Relaxed structures: P4/nmm ZrS(001) on Fm-3m TaN(100)

4 cells of ZrS(001) on 5 of TaN(100), with [010] along [01-3]; the film is strained by −3.4% and −3.4% in the plane and +4.6% along its normal. The learned potential PET-MAD placed the film on the substrate, for up to three pairs of terminations. DFT then relaxed up to 6 Å on each side of the interface, with the rest of the substrate held and the rest of the film rigid, and the same atoms of each slab alone.

The slab of Fm-3m TaN(100) alone (30 N and 30 Ta atoms), relaxed in r2SCAN+rVV10:
60
Lattice="3.1032 6.2063 0 -6.2063 3.1032 0 0 0 25.6" pbc="T T F"
N -3.381 3.003 7.03
N -0.277 3.003 7.03
N -3.381 6.106 7.03
N -0.277 6.106 7.03
N 2.826 6.106 7.03
Ta -1.831 1.448 7.391
Ta -4.934 4.551 7.391
Ta -1.831 4.551 7.391
Ta 1.272 4.551 7.391
Ta -1.831 7.654 7.391
Ta -3.341 3.025 9.316
Ta -0.238 3.025 9.316
Ta -3.341 6.128 9.316
Ta -0.238 6.128 9.316
Ta 2.865 6.128 9.316
N -1.789 1.476 9.567
N -4.892 4.58 9.567
N -1.789 4.58 9.567
N 1.314 4.58 9.567
N -1.789 7.683 9.567
N -3.404 3.011 11.571
N -0.301 3.011 11.571
N -3.404 6.114 11.571
N -0.301 6.114 11.571
N 2.802 6.114 11.571
Ta -1.844 1.462 11.782
Ta -4.947 4.565 11.782
Ta -1.844 4.565 11.782
Ta 1.259 4.565 11.782
Ta -1.844 7.668 11.782
Ta -0.024 0.141 13.755
Ta -3.125 3.245 13.755
Ta -0.023 3.244 13.755
Ta -3.126 6.348 13.755
Ta -0.023 6.349 13.755
N -1.588 1.683 14.105
N -4.692 4.785 14.105
N -1.589 4.787 14.105
N 1.513 4.786 14.104
N -1.589 7.89 14.104
N -0.098 0.078 16.044
N -3.199 3.181 16.042
N -0.095 3.183 16.042
N -3.202 6.284 16.042
N -0.098 6.287 16.042
Ta -1.652 1.624 16.305
Ta -4.758 4.725 16.304
Ta -1.654 4.728 16.304
Ta 1.449 4.73 16.304
Ta -1.657 7.832 16.305
Ta -0.085 0.091 18.239
Ta -3.188 3.193 18.238
Ta -0.086 3.196 18.238
Ta -3.19 6.296 18.238
Ta -0.088 6.298 18.238
N -1.634 1.642 18.645
N -4.739 4.745 18.645
N -1.635 4.745 18.647
N 1.468 4.746 18.644
N -1.636 7.848 18.646

The strained slab of P4/nmm ZrS(001) alone (24 S and 24 Zr atoms), relaxed in r2SCAN+rVV10:
48
Lattice="3.1032 6.2063 0 -6.2063 3.1032 0 0 0 28.8" pbc="T T F"
S 0.266 0.713 6.818
S -2.837 2.264 6.818
S 1.818 3.816 6.818
S -1.286 5.367 6.818
Zr -0.51 3.04 7.727
Zr -3.613 4.592 7.727
Zr 1.042 6.143 7.727
Zr -2.062 7.695 7.727
Zr 0.271 0.707 9.689
Zr -2.832 2.259 9.689
Zr 1.823 3.81 9.689
Zr -1.28 5.362 9.689
S -0.504 3.034 10.507
S -3.608 4.586 10.507
S 1.047 6.137 10.507
S -2.056 7.689 10.507
S 0.272 0.706 12.642
S -2.831 2.257 12.642
S 1.824 3.809 12.642
S -1.279 5.36 12.642
Zr -0.503 3.034 13.394
Zr -3.607 4.586 13.394
Zr 1.048 6.137 13.394
Zr -2.055 7.689 13.394
Zr 0.272 0.704 15.403
Zr -2.832 2.255 15.403
Zr 1.823 3.807 15.403
Zr -1.28 5.359 15.403
S -0.504 3.031 16.156
S -3.607 4.582 16.156
S 1.048 6.134 16.156
S -2.055 7.685 16.156
S 0.273 0.702 18.549
S -2.83 2.253 18.549
S 1.825 3.805 18.549
S -1.279 5.356 18.549
Zr -0.503 3.029 19.367
Zr -3.606 4.581 19.367
Zr 1.049 6.133 19.367
Zr -2.054 7.684 19.367
Zr 0.27 0.702 21.273
Zr -2.833 2.253 21.273
Zr 1.821 3.805 21.273
Zr -1.282 5.357 21.273
S -0.506 3.029 22.077
S -3.609 4.581 22.077
S 1.045 6.132 22.077
S -2.058 7.684 22.077
